Relaxed point defects in Sn2O3 (R-3)

Each is one defect in a periodic cell, named by the atoms that it adds and removes. Nearby atoms may have rearranged, and its site needn't be the most stable one. Unless it was free, the lattice is the bulk crystal's, which may come from another functional.

Sn in place of one O atom (O35Sn25, charge -4), loosely relaxed in r2SCAN+rVV10:
60
Lattice="5.3141 -9.2043 0 -2.657 -7.6702 6.867 -7.9711 -1.534 -6.867" pbc="T T T"
O -6.284 -4.865 -5.987
O -3.594 -9.15 -5.737
Sn -5.339 -6.103 -4.615
Sn -3.241 -10.915 -4.356
Sn -5.764 -2.658 -3.921
Sn -0.063 -9.15 -2.506
Sn -2.621 -13.935 -2.263
Sn -5.377 -9.167 -2.301
Sn -2.769 -4.592 -2.337
O -1.854 -9.197 -1.263
O -1.736 -6.198 -1.252
O 0.738 -4.586 -1.341
O -4.486 -16.738 -1.179
O -4.363 -10.795 -1.224
O 0.863 -10.756 -1.17
O -7.098 -9.243 -1.204
O 3.455 -9.157 -1.181
O 0.991 -7.574 -1.177
O -1.79 -3.005 -1.244
O -4.524 -13.788 -1.137
O -1.75 -12.247 -1.13
O -7.057 -12.136 -1.094
O -4.393 -7.583 -1.142
O -4.492 -4.617 -1.091
O -7.07 -6.205 -0.997
Sn -0.014 -3.056 -0.153
Sn -2.656 -10.708 -0.088
Sn 2.615 -10.717 -0.134
Sn -2.632 -7.65 -0.101
Sn 0.021 -6.117 -0.135
Sn -5.282 -12.252 -0.038
Sn -0.01 -12.267 -0.035
Sn 2.668 -7.626 -0.01
Sn -5.29 -15.315 0.051
Sn -7.964 -10.65 0.136
Sn -5.314 -6.156 0.05
Sn -8.026 -7.757 0.272
O -0.894 -7.601 1.01
O -3.494 -6.153 1.049
O -0.871 -4.609 0.954
O -1.01 -1.671 1.011
O -6.158 -13.759 1.123
O -3.517 -12.159 1.086
O 1.733 -12.177 1.056
O -0.911 -10.763 1.057
O -5.977 -10.742 1.06
O -3.361 -9.169 1.058
O 1.84 -9.212 1.06
O 1.675 -6.207 1.108
O -3.638 -15.145 1.25
O -0.756 -13.773 1.155
O -6.022 -7.567 1.312
Sn 0.012 -9.169 2.148
Sn -2.606 -4.565 2.153
Sn -2.617 -13.678 2.289
Sn -5.198 -9.235 2.323
Sn -2.658 -7.574 4.599
Sn 0.053 -12.181 4.657
O -1.766 -9.195 5.692
O 0.913 -13.778 5.778

Sn in place of one O atom (O35Sn25, charge +3, atomic moments summing to 0.6 μB), loosely relaxed in r2SCAN+rVV10:
60
Lattice="5.3141 -9.2043 0 -2.657 -7.6702 6.867 -7.9711 -1.534 -6.867" pbc="T T T"
O -3.66 -9.119 -5.805
O -6.155 -4.35 -5.744
Sn -5.27 -6.322 -4.705
Sn -2.977 -10.641 -4.597
Sn -5.301 -3.252 -3.971
Sn -5.105 -9.217 -2.273
Sn -2.67 -13.724 -2.203
Sn -0.07 -9.166 -2.224
Sn -2.674 -4.516 -2.201
O -7.052 -9.156 -1.35
O -6.982 -12.265 -1.191
O 3.411 -9.209 -1.199
O -4.375 -7.566 -1.188
O 0.87 -7.533 -1.196
O -7.047 -6.157 -1.211
O -1.755 -6.101 -1.161
O -4.553 -4.53 -1.161
O -4.468 -13.803 -1.106
O -1.771 -12.166 -1.078
O 0.86 -10.795 -1.146
O -1.92 -9.188 -1.147
O -9.727 -7.705 -1.143
O -1.719 -2.969 -1.116
O -4.442 -10.764 -1.013
O 0.876 -4.499 -1.048
Sn -7.912 -10.712 -0.357
Sn -7.92 -7.66 -0.168
Sn -5.308 -15.382 -0.068
Sn 2.605 -7.667 -0.121
Sn -5.311 -6.088 -0.06
Sn -5.312 -12.3 0.04
Sn 2.598 -10.721 -0.043
Sn -2.65 -7.611 -0.044
Sn -0.02 -6.06 -0.041
Sn -0.009 -2.988 0.042
Sn -0.036 -12.24 0.056
Sn -2.674 -10.707 0.066
O -6.23 -7.615 1.013
O -3.581 -15.516 1.057
O -6.117 -13.865 1.1
O -0.855 -13.819 1.101
O 1.727 -12.197 1.106
O -6.399 -10.765 1.145
O -0.936 -10.745 1.147
O 4.323 -10.724 1.123
O 1.829 -9.167 1.064
O -3.462 -9.129 1.126
O -0.922 -7.548 1.06
O -3.594 -6.156 1.066
O 1.729 -6.217 1.072
O -0.765 -4.538 1.144
O -3.621 -12.188 1.178
Sn -2.683 -13.88 2.211
Sn -5.238 -9.06 2.199
Sn 0.01 -9.126 2.202
Sn -2.652 -4.585 2.212
Sn -2.767 -7.648 4.533
Sn -0.041 -12.313 4.561
O 0.934 -13.875 5.68
O -1.794 -9.188 5.728

Sn in place of one O atom (O35Sn25, charge +1, atomic moments summing to 0.6 μB), loosely relaxed in r2SCAN+rVV10:
60
Lattice="5.3141 -9.2043 0 -2.657 -7.6702 6.867 -7.9711 -1.534 -6.867" pbc="T T T"
O -6.262 -4.07 -5.872
O -3.657 -9.05 -5.849
Sn -2.85 -10.58 -4.676
Sn -4.923 -6.721 -4.429
Sn -5.251 -3.702 -4.066
Sn -4.976 -9.238 -2.335
Sn -2.644 -13.783 -2.187
Sn -0.075 -9.165 -2.203
Sn -2.662 -4.564 -2.154
O -6.88 -9.155 -1.564
O -9.757 -7.607 -1.31
O -4.515 -13.738 -1.186
O -7.057 -12.177 -1.166
O 3.37 -9.171 -1.206
O -1.773 -12.202 -1.054
O 0.839 -10.78 -1.104
O -1.894 -9.189 -1.083
O -4.334 -7.58 -1.143
O 0.828 -7.512 -1.136
O -7.077 -6.223 -1.141
O -1.742 -6.113 -1.07
O -4.538 -4.575 -1.1
O 0.826 -4.494 -1.056
O -1.769 -2.953 -1.108
O -4.408 -10.776 -1.018
Sn -7.964 -10.514 -0.408
Sn -5.301 -15.352 -0.187
Sn -7.982 -7.797 -0.107
Sn 2.589 -7.621 -0.12
Sn -5.371 -12.27 0.02
Sn 2.582 -10.685 -0.028
Sn -2.645 -7.623 0.037
Sn -5.341 -6.144 -0.017
Sn -0.009 -2.918 -0.025
Sn -0.036 -12.265 0.062
Sn -2.679 -10.733 0.087
Sn -0.009 -6.02 0.052
O -3.606 -15.482 0.986
O -6.067 -13.894 1.071
O -0.857 -13.831 1.126
O 1.717 -12.167 1.132
O 4.32 -10.656 1.08
O 1.815 -9.132 1.076
O -6.217 -7.635 1.078
O -3.603 -6.15 1.112
O 1.752 -6.188 1.118
O -0.783 -4.456 1.14
O -3.648 -12.216 1.16
O -6.376 -10.808 1.158
O -0.941 -10.774 1.169
O -3.458 -9.162 1.168
O -0.923 -7.518 1.155
Sn -2.731 -13.913 2.177
Sn -5.282 -9.12 2.236
Sn 0.013 -9.146 2.23
Sn -2.651 -4.555 2.221
Sn -2.822 -7.604 4.463
Sn -0.081 -12.212 4.591
O -1.832 -9.207 5.519
O 0.881 -13.826 5.642

Sn in place of one O atom (O35Sn25, charge -1, atomic moments summing to 0.6 μB), loosely relaxed in r2SCAN+rVV10:
60
Lattice="5.3141 -9.2043 0 -2.657 -7.6702 6.867 -7.9711 -1.534 -6.867" pbc="T T T"
O -6.231 -4.809 -5.856
O -3.667 -9.088 -5.684
Sn -5.288 -6.218 -4.642
Sn -3.479 -10.782 -4.391
Sn -5.947 -1.932 -4.369
Sn 0 -9.064 -2.276
Sn -2.693 -4.634 -2.278
Sn -2.608 -13.938 -2.156
Sn -5.386 -9.142 -2.17
O -4.351 -10.786 -1.173
O 0.891 -10.752 -1.189
O -1.843 -9.178 -1.197
O 3.484 -9.171 -1.173
O -1.716 -6.204 -1.169
O -4.535 -4.623 -1.155
O 0.785 -4.605 -1.209
O -1.735 -3.034 -1.196
O -4.481 -13.834 -1.137
O -6.995 -12.186 -1.133
O -1.733 -12.237 -1.144
O -7.133 -9.164 -1.051
O -4.378 -7.593 -1.101
O 0.966 -7.54 -1.135
O -9.687 -7.66 -0.936
O -7.099 -6.274 -0.932
Sn 0.007 -12.266 -0.053
Sn -2.626 -10.718 -0.057
Sn 2.644 -10.743 -0.138
Sn 0.009 -3.069 -0.05
Sn -5.242 -12.28 -0.031
Sn -2.629 -7.652 -0.024
Sn 2.671 -7.638 -0.045
Sn -5.308 -6.14 0.048
Sn 0.012 -6.103 -0.024
Sn -5.278 -15.337 0.066
Sn -7.918 -10.777 0.06
Sn -7.978 -7.751 0.351
O 1.742 -12.193 1.036
O -6.111 -13.784 1.108
O -0.754 -13.767 1.143
O -3.5 -12.187 1.086
O -6.013 -10.8 1.088
O -0.883 -10.765 1.053
O 4.312 -10.836 1.053
O -3.366 -9.194 1.107
O 1.902 -9.217 1.073
O -0.88 -7.614 1.069
O 1.713 -6.235 1.127
O -3.515 -6.149 1.08
O -0.842 -4.595 1.069
O -3.581 -15.23 1.212
O -6.053 -7.593 1.269
Sn 0.047 -9.202 2.178
Sn -2.647 -4.556 2.187
Sn -2.591 -13.712 2.27
Sn -5.162 -9.266 2.278
Sn 0.028 -12.242 4.646
Sn -2.58 -7.607 4.679
O -1.728 -9.265 5.726
O 0.968 -13.837 5.754

Sn in place of one O atom (O35Sn25, charge -3, atomic moments summing to 0.6 μB), loosely relaxed in r2SCAN+rVV10:
60
Lattice="5.3141 -9.2043 0 -2.657 -7.6702 6.867 -7.9711 -1.534 -6.867" pbc="T T T"
O -6.257 -4.866 -5.96
O -3.644 -9.121 -5.696
Sn -5.317 -6.168 -4.647
Sn -3.379 -10.885 -4.347
Sn -5.872 -2.157 -4.249
Sn -0.048 -9.049 -2.381
Sn -5.412 -9.143 -2.257
Sn -2.733 -4.626 -2.328
Sn -2.612 -13.953 -2.213
O 0.751 -4.601 -1.296
O -7.025 -12.183 -1.155
O -1.762 -12.236 -1.154
O -4.373 -10.786 -1.208
O 0.863 -10.738 -1.219
O -1.859 -9.178 -1.227
O 3.468 -9.158 -1.197
O 0.991 -7.539 -1.171
O -1.731 -6.205 -1.225
O -4.532 -4.606 -1.162
O -1.776 -3.032 -1.245
O -4.492 -13.841 -1.141
O -7.128 -9.182 -1.099
O -4.386 -7.576 -1.143
O -9.714 -7.65 -0.989
O -7.105 -6.247 -0.941
Sn 2.618 -10.728 -0.173
Sn -5.264 -12.284 -0.064
Sn -0.016 -12.249 -0.08
Sn -2.659 -10.705 -0.079
Sn -2.646 -7.647 -0.062
Sn 0.012 -6.109 -0.089
Sn -0.01 -3.061 -0.125
Sn -7.955 -10.743 0.048
Sn 2.674 -7.635 -0.023
Sn -5.314 -6.134 0.022
Sn -5.271 -15.349 0.071
Sn -7.974 -7.776 0.41
O 1.725 -12.179 1.01
O -6.014 -10.8 1.041
O -0.908 -10.759 1.041
O 1.831 -9.219 1.017
O -0.893 -7.605 1.031
O -3.501 -6.119 1.038
O -0.862 -4.598 0.995
O -1.021 -1.66 0.989
O -6.133 -13.784 1.099
O -0.752 -13.752 1.127
O -3.519 -12.177 1.073
O -3.385 -9.177 1.075
O 1.687 -6.224 1.115
O -3.601 -15.193 1.252
O -6 -7.547 1.294
Sn 0.027 -9.185 2.151
Sn -2.634 -4.535 2.156
Sn -2.59 -13.679 2.263
Sn -5.235 -9.278 2.302
Sn 0.037 -12.247 4.633
Sn -2.614 -7.574 4.631
O -1.754 -9.255 5.648
O 0.955 -13.82 5.761

Sn in place of one O atom (O35Sn25, charge -5, atomic moments summing to 0.5 μB), loosely relaxed in r2SCAN+rVV10:
60
Lattice="5.3141 -9.2043 0 -2.657 -7.6702 6.867 -7.9711 -1.534 -6.867" pbc="T T T"
O -6.307 -4.875 -5.972
O -3.644 -9.003 -5.774
Sn -5.347 -6.108 -4.6
Sn -3.279 -11.307 -4.025
Sn -5.703 -2.812 -3.819
Sn -0.058 -9.204 -2.522
Sn -2.67 -13.958 -2.439
Sn -2.779 -4.577 -2.351
Sn -5.375 -9.159 -2.327
O 0.726 -4.576 -1.364
O -1.832 -9.211 -1.257
O -1.74 -6.213 -1.268
O -4.503 -16.702 -1.196
O -4.567 -13.759 -1.182
O -4.348 -10.749 -1.203
O -7.097 -9.252 -1.225
O 3.453 -9.147 -1.174
O 0.994 -7.581 -1.18
O -1.796 -2.987 -1.247
O -1.727 -12.267 -1.118
O -7.076 -12.095 -1.082
O 0.882 -10.758 -1.142
O -4.389 -7.599 -1.131
O -4.462 -4.632 -1.064
O -7.057 -6.218 -0.964
Sn 0.02 -6.121 -0.164
Sn -0.013 -3.057 -0.162
Sn -5.284 -12.221 -0.067
Sn -2.629 -10.727 -0.094
Sn 2.631 -10.697 -0.103
Sn -2.626 -7.662 -0.109
Sn -5.336 -15.262 0.024
Sn 0.001 -12.278 -0.028
Sn 2.668 -7.593 -0.006
Sn -5.317 -6.172 0.064
Sn -7.963 -10.605 0.179
Sn -8.046 -7.716 0.216
O -0.896 -4.62 0.915
O -5.944 -10.69 1.042
O -0.895 -7.596 1
O -0.997 -1.704 1.015
O -6.156 -13.69 1.109
O -3.524 -12.151 1.076
O 1.743 -12.177 1.067
O -0.899 -10.77 1.068
O -3.32 -9.181 1.067
O 1.833 -9.192 1.065
O -3.487 -6.173 1.052
O 1.636 -6.187 1.094
O -3.64 -15.119 1.181
O -0.731 -13.778 1.183
O -6 -7.584 1.341
Sn 0.015 -9.156 2.145
Sn -2.593 -4.57 2.159
Sn -2.631 -13.692 2.258
Sn -5.138 -9.228 2.305
Sn 0.049 -12.124 4.634
Sn -2.659 -7.562 4.621
O 0.866 -13.73 5.716
O -1.766 -9.176 5.714

O in place of one Sn atom (O37Sn23, charge +2), loosely relaxed in r2SCAN+rVV10:
60
Lattice="5.3141 -9.2043 0 -2.657 -7.6702 6.867 -7.9711 -1.534 -6.867" pbc="T T T"
O -3.571 -9.203 -5.711
O -6.259 -4.549 -5.682
Sn -2.665 -10.836 -4.644
Sn -5.41 -6.159 -4.599
Sn -2.739 -4.509 -2.301
Sn -5.291 -9.361 -2.167
Sn 0.102 -8.944 -2.244
Sn -2.736 -13.822 -2.089
O -1.783 -8.986 -1.689
O -1.816 -12.26 -1.31
O 0.837 -10.636 -1.296
O -4.432 -7.609 -1.321
O -1.673 -6.088 -1.285
O 3.483 -9.162 -1.165
O 1.03 -7.477 -1.181
O -7.09 -6.25 -1.155
O -4.607 -4.511 -1.162
O -1.696 -2.939 -1.245
O -7.084 -9.284 -1.051
O -9.719 -7.623 -1.108
O 0.917 -4.536 -1.099
O -4.386 -13.758 -0.784
O -6.778 -12.215 -0.824
O -4.364 -10.735 -0.669
Sn -2.599 -7.714 -0.373
Sn -0.259 -12.122 -0.101
Sn 2.598 -10.738 -0.135
Sn -5.293 -6.109 -0.118
Sn 0.003 -6.061 -0.06
Sn -7.961 -7.747 -0.041
Sn 2.692 -7.646 0.02
Sn 0.007 -3.016 -0.036
Sn -5.319 -15.364 0.093
Sn -7.852 -10.796 0.15
O -3.287 -10.391 0.306
Sn -5.089 -12.313 0.542
O 1.625 -12.189 0.899
O -3.596 -9.124 0.915
O -0.936 -7.657 0.877
O -3.52 -6.279 0.902
O 4.326 -10.791 1.043
O 1.82 -9.201 1.037
O -0.855 -4.564 1.038
O -0.876 -13.839 1.089
O -6.222 -7.557 1.066
O -3.594 -15.599 1.19
O -0.911 -10.734 1.169
O -8.718 -9.238 1.187
O 1.689 -6.22 1.153
O -6.183 -13.913 1.309
O -6.178 -10.778 1.424
O -3.68 -12.645 1.976
Sn -0.041 -9.186 2.002
Sn -2.763 -4.574 2.005
Sn -2.522 -14.232 2.256
Sn -5.364 -9.03 2.293
Sn -2.593 -7.721 4.701
Sn 0.186 -12.101 4.795
O 0.966 -13.818 5.807
O -1.611 -9.247 5.805

O in place of one Sn atom (O37Sn23, charge +4), loosely relaxed in r2SCAN+rVV10:
60
Lattice="5.3141 -9.2043 0 -2.657 -7.6702 6.867 -7.9711 -1.534 -6.867" pbc="T T T"
O -3.59 -8.951 -6.124
O -6.173 -4.631 -5.97
Sn -5.195 -6.223 -4.977
Sn -2.723 -10.531 -4.828
Sn -5.436 -9.011 -2.186
Sn -2.361 -13.562 -2.098
Sn -2.916 -4.638 -1.984
Sn -0.067 -9.517 -1.867
O -4.53 -10.661 -1.616
O -4.392 -13.653 -1.402
O -7.086 -12.059 -1.432
O -9.722 -7.529 -1.364
O 0.732 -4.608 -1.428
O -1.901 -9.236 -1.257
O 0.878 -7.727 -1.325
O 3.403 -9.315 -1.249
O -7.257 -9.109 -1.236
O -1.892 -6.288 -1.062
O -1.848 -3.037 -1.063
O -4.475 -7.618 -1.035
O -6.999 -6.088 -1.039
O -4.626 -4.427 -0.721
Sn -5.319 -15.173 -0.377
O -1.705 -12.197 -0.403
Sn -5.208 -12.051 -0.379
O 0.698 -10.727 -0.39
Sn 2.684 -7.646 -0.323
Sn -0.071 -6.24 -0.199
Sn -8.031 -10.698 -0.124
Sn -8.066 -7.587 -0.116
Sn -0.013 -3.103 -0.115
Sn -2.709 -7.983 0.086
Sn 2.699 -10.758 0.152
Sn -5.317 -6.118 0.182
O -2.574 -11.406 0.506
O -6.12 -13.628 0.706
O 1.755 -6.17 0.75
Sn 0.018 -12.269 0.807
O -6.239 -10.743 0.888
O -3.711 -15.346 0.954
O -3.602 -12.289 1.007
O -8.847 -9.167 0.965
O -0.801 -7.801 1.042
O -0.696 -4.691 1.004
O -0.793 -1.569 1.053
O 2.101 -9.058 1.166
O -6.394 -7.592 1.152
O -3.515 -6.316 1.158
O 1.979 -12.287 1.408
O -3.668 -9.177 1.413
O -0.803 -13.955 1.596
Sn -5.524 -9.203 2.073
Sn -2.435 -4.822 2.204
Sn -2.86 -14.008 2.325
Sn 0.435 -8.872 2.392
O -0.224 -11.165 2.671
Sn -2.692 -7.718 4.523
Sn -0.119 -12.021 4.556
O 0.848 -13.692 5.267
O -1.756 -9.327 5.588

O in place of one Sn atom (O37Sn23, charge -2), loosely relaxed in r2SCAN+rVV10:
60
Lattice="5.3141 -9.2043 0 -2.657 -7.6702 6.867 -7.9711 -1.534 -6.867" pbc="T T T"
O -6.19 -4.646 -5.597
O -2.919 -9.036 -5.254
O -4.329 -8.729 -4.96
Sn -5.199 -6.36 -4.558
Sn -2.725 -13.915 -2.322
Sn -5.465 -9.333 -2.32
Sn 0.102 -9.196 -2.315
Sn -2.532 -4.475 -2.305
O -1.717 -12.264 -1.309
O -1.809 -9.259 -1.302
O -4.382 -7.687 -1.322
O -1.714 -6.232 -1.304
O -4.458 -4.601 -1.329
O -4.549 -13.869 -1.153
O -4.407 -10.892 -1.244
O 1.026 -10.787 -1.17
O -7.039 -6.316 -1.246
O -7.183 -9.304 -1.072
O 0.977 -7.6 -1.124
O -1.688 -2.979 -1.068
O -7.098 -12.236 -0.994
O -9.653 -7.656 -0.989
O 0.792 -4.544 -1.048
O 3.568 -9.153 -0.749
Sn 0.023 -12.291 -0.195
Sn -2.65 -10.789 -0.197
Sn -2.662 -7.726 -0.208
Sn -5.273 -6.161 -0.233
Sn -0.068 -6.146 -0.08
Sn -5.295 -12.309 -0.019
Sn -5.199 -15.363 0.137
Sn -7.879 -7.739 0.093
Sn -7.961 -10.755 0.248
Sn 2.679 -10.78 0.175
Sn 2.552 -7.677 0.227
Sn -0.011 -3.075 0.243
O -0.746 -13.836 0.917
O -3.433 -9.253 0.949
O -3.546 -6.218 0.89
O -3.331 -15.277 1.033
O -3.492 -12.24 0.995
O -0.948 -10.864 0.953
O -0.981 -7.691 0.97
O -6.044 -7.579 1.029
O 1.628 -12.311 1.069
O -6.086 -10.841 1.149
O -0.932 -4.728 1.099
O -6.016 -13.794 1.201
O 1.655 -9.282 1.175
O 1.508 -6.176 1.189
O 4.194 -11.113 1.419
O -8.366 -9.176 1.392
Sn -2.473 -13.742 2.136
Sn -0.2 -9.284 2.168
Sn -5.215 -9.181 2.152
Sn -2.751 -4.69 2.155
Sn 0.02 -12.331 4.824
Sn -2.663 -7.706 4.894
O 0.943 -13.922 6.018
O -1.758 -9.231 6.033

O in place of one Sn atom (O37Sn23, charge -4), loosely relaxed in r2SCAN+rVV10:
60
Lattice="5.3141 -9.2043 0 -2.657 -7.6702 6.867 -7.9711 -1.534 -6.867" pbc="T T T"
O -6.136 -4.579 -5.962
O -3.486 -9.244 -5.779
O -3.604 -6.346 -5.379
Sn -2.501 -10.831 -4.739
Sn -5.449 -6.172 -4.626
Sn -5.354 -9.117 -2.466
Sn 0.099 -9.204 -2.322
Sn -2.827 -4.56 -2.237
Sn -2.702 -13.747 -2.085
O -4.426 -10.736 -1.715
O -1.747 -9.058 -1.567
O -7.172 -9.183 -1.293
O 3.427 -9.249 -1.155
O -4.429 -7.6 -1.217
O 1.012 -7.612 -1.159
O -1.795 -6.153 -1.208
O 0.751 -4.625 -1.247
O -1.759 -3.005 -1.172
O -4.422 -16.693 -1.082
O -7.067 -6.2 -1.09
O -4.677 -4.503 -1.07
O 0.804 -10.807 -1.005
O -4.397 -13.579 -0.835
O -2.049 -12.229 -0.785
Sn -7.735 -10.922 -0.307
Sn -2.63 -7.876 -0.259
Sn -0.036 -6.17 -0.122
Sn 0.047 -3.052 -0.123
Sn -4.028 -11.604 0.013
Sn 2.602 -10.799 0.004
Sn -7.991 -7.727 -0.049
Sn 2.724 -7.682 0.019
Sn -5.302 -6.157 0
Sn -5.308 -15.131 0.167
Sn -0.236 -12.172 0.188
O -5.945 -10.865 0.73
O -3.342 -9.604 0.705
O -0.964 -7.668 0.946
O -8.583 -9.393 1.008
O -3.511 -6.332 0.979
O -0.764 -4.607 1.031
O 1.753 -12.325 1.085
O 1.925 -9.226 1.143
O -6.245 -7.683 1.06
O 1.668 -6.244 1.066
O -0.901 -1.643 1.053
O -3.56 -15.513 1.193
O -0.79 -13.899 1.221
O -0.683 -10.826 1.564
O -3.572 -12.421 1.742
O -3.793 -9.301 2.085
Sn -2.623 -4.73 2.101
Sn -5.862 -9.439 2.289
Sn 0.05 -9.103 2.273
Sn -2.58 -14.027 2.435
Sn -0.047 -12.445 4.49
Sn -2.665 -7.575 4.646
O 0.738 -10.749 5.223
O -1.734 -9.203 5.673
O 0.992 -13.846 5.826

O in place of one Sn atom (O37Sn23, charge -6), loosely relaxed in r2SCAN+rVV10:
60
Lattice="5.3141 -9.2043 0 -2.657 -7.6702 6.867 -7.9711 -1.534 -6.867" pbc="T T T"
O -6.145 -4.597 -5.944
O -3.473 -9.264 -5.77
O -3.601 -6.417 -5.263
Sn -2.498 -10.852 -4.746
Sn -5.475 -6.183 -4.602
Sn -5.418 -9.034 -2.49
Sn 0.131 -9.197 -2.355
Sn -2.794 -4.606 -2.228
Sn -2.805 -13.851 -2.099
O -4.467 -10.722 -1.936
O -1.7 -9.082 -1.543
O -4.392 -7.516 -1.296
O 3.378 -9.272 -1.151
O -7.16 -9.148 -1.244
O -1.817 -6.216 -1.159
O 0.725 -4.68 -1.206
O 0.814 -10.818 -1.066
O 1.006 -7.62 -1.142
O -7.022 -6.16 -1.092
O -4.64 -4.483 -1.089
O -1.794 -3.088 -1.086
O -4.284 -16.353 -1.029
O -2.063 -12.236 -0.931
O -4.453 -13.503 -0.835
Sn -7.751 -10.911 -0.305
Sn -2.693 -7.995 -0.22
Sn -4.063 -11.517 -0.142
Sn -0.075 -6.222 -0.082
Sn 0.037 -3.086 -0.101
Sn 2.586 -10.804 0.001
Sn -7.964 -7.665 0.022
Sn 2.739 -7.695 0.029
Sn -5.274 -6.122 -0.011
Sn -0.28 -12.153 0.097
Sn -5.269 -15.087 0.222
O -5.961 -11.061 0.617
O -3.764 -9.532 0.578
O -8.664 -9.36 0.949
O -1.008 -7.727 0.972
O -3.514 -6.335 1.01
O 1.687 -12.282 1.099
O -6.182 -7.6 1.064
O 1.642 -6.276 1.094
O -0.773 -4.645 1.079
O -0.92 -1.668 1.067
O -0.79 -13.833 1.187
O 1.898 -9.233 1.151
O -3.516 -15.426 1.324
O -0.794 -10.769 1.405
O -3.525 -12.303 1.61
Sn -2.668 -4.705 2.121
Sn -5.235 -9.451 2.203
Sn -0.011 -9.156 2.28
Sn -2.571 -13.86 2.429
O -3.481 -9.066 3.198
Sn -0.07 -12.483 4.535
Sn -2.717 -7.753 4.462
O 0.659 -10.744 5.179
O -1.746 -9.287 5.669
O 0.966 -13.795 5.912

O in place of one Sn atom (O37Sn23, charge +1, atomic moments summing to 0.8 μB), loosely relaxed in r2SCAN+rVV10:
60
Lattice="5.3141 -9.2043 0 -2.657 -7.6702 6.867 -7.9711 -1.534 -6.867" pbc="T T T"
O -3.585 -9.194 -5.686
O -6.249 -4.54 -5.691
Sn -2.643 -10.823 -4.616
Sn -5.422 -6.19 -4.595
Sn 0.122 -9.065 -2.302
Sn -2.74 -4.484 -2.288
Sn -5.343 -9.257 -2.216
Sn -2.741 -13.815 -2.058
O -1.761 -8.958 -1.684
O -4.441 -7.582 -1.308
O -1.692 -6.076 -1.279
O -1.826 -12.292 -1.228
O 0.852 -10.702 -1.17
O 1.008 -7.56 -1.168
O -1.698 -2.96 -1.186
O -7.123 -9.244 -1.081
O 3.479 -9.2 -1.132
O -9.728 -7.621 -1.063
O -7.093 -6.237 -1.131
O -4.583 -4.506 -1.138
O 0.915 -4.535 -1.128
O -4.439 -13.764 -0.852
O -6.813 -12.2 -0.885
O -4.395 -10.703 -0.763
Sn -2.597 -7.722 -0.386
Sn 2.609 -10.768 -0.064
Sn -5.29 -6.1 -0.093
Sn 0.017 -6.081 -0.118
Sn -0.244 -12.15 -0.038
Sn -7.969 -7.721 -0.001
Sn 2.694 -7.661 0.005
Sn 0.021 -3.032 -0.023
Sn -5.322 -15.353 0.131
Sn -7.868 -10.782 0.111
O -3.309 -10.369 0.182
Sn -5.117 -12.293 0.463
O -3.598 -9.147 0.866
O -0.943 -7.634 0.903
O -3.504 -6.293 0.905
O 1.653 -12.231 0.996
O -0.818 -4.599 1.039
O -0.84 -13.843 1.117
O 4.355 -10.799 1.076
O 1.847 -9.203 1.099
O -6.201 -7.577 1.062
O 1.684 -6.234 1.107
O -3.578 -15.539 1.201
O -0.894 -10.754 1.248
O -8.715 -9.24 1.18
O -6.198 -13.88 1.284
O -6.189 -10.753 1.354
O -3.681 -12.555 1.825
Sn -0.033 -9.156 1.944
Sn -2.703 -4.642 2.023
Sn -2.533 -14.113 2.308
Sn -5.36 -9.057 2.288
Sn -2.608 -7.688 4.716
Sn 0.191 -12.142 4.756
O 0.98 -13.843 5.802
O -1.633 -9.247 5.786

O in place of one Sn atom (O37Sn23, charge +3, atomic moments summing to 0.8 μB), loosely relaxed in r2SCAN+rVV10:
60
Lattice="5.3141 -9.2043 0 -2.657 -7.6702 6.867 -7.9711 -1.534 -6.867" pbc="T T T"
O -3.588 -8.956 -6.117
O -6.181 -4.605 -6.007
Sn -5.205 -6.173 -4.953
Sn -2.705 -10.531 -4.833
Sn -5.382 -9.025 -2.191
Sn -2.358 -13.57 -2.095
Sn -2.918 -4.611 -1.995
Sn -0.076 -9.515 -1.91
O -4.516 -10.696 -1.612
O -7.083 -12.082 -1.452
O -4.382 -13.669 -1.399
O -9.713 -7.536 -1.356
O 0.721 -4.595 -1.438
O -7.232 -9.111 -1.26
O 0.876 -7.705 -1.308
O 3.387 -9.3 -1.229
O -1.894 -9.222 -1.233
O -1.891 -6.256 -1.071
O -1.859 -3.006 -1.062
O -4.459 -7.611 -1.034
O -6.996 -6.091 -1.042
O -4.639 -4.429 -0.731
Sn -5.315 -15.183 -0.369
O -1.716 -12.217 -0.395
Sn -5.208 -12.07 -0.373
O 0.674 -10.711 -0.354
Sn 2.665 -7.635 -0.296
Sn -8.019 -10.698 -0.163
Sn -0.069 -6.22 -0.199
Sn -8.043 -7.602 -0.121
Sn -0.02 -3.078 -0.13
Sn -2.698 -7.964 0.086
Sn 2.676 -10.743 0.169
Sn -5.309 -6.134 0.182
O -2.589 -11.429 0.514
O -6.122 -13.638 0.697
Sn 0.016 -12.283 0.809
O 1.757 -6.139 0.762
O -6.236 -10.749 0.863
O -8.843 -9.179 0.941
O -3.702 -15.368 0.956
O -3.606 -12.323 1.027
O -0.692 -4.662 0.995
O -0.801 -1.554 1.05
O -0.819 -7.734 1.052
O -6.376 -7.617 1.144
O 2.097 -9.04 1.193
O -3.51 -6.293 1.157
O 1.981 -12.296 1.409
O -3.649 -9.17 1.395
O -0.805 -13.98 1.588
Sn -5.494 -9.236 2.106
Sn -2.418 -4.824 2.226
Sn -2.843 -14.048 2.335
Sn 0.384 -8.869 2.393
O -0.264 -11.258 2.68
Sn -2.728 -7.692 4.522
Sn -0.123 -12.048 4.558
O 0.851 -13.709 5.27
O -1.766 -9.304 5.561
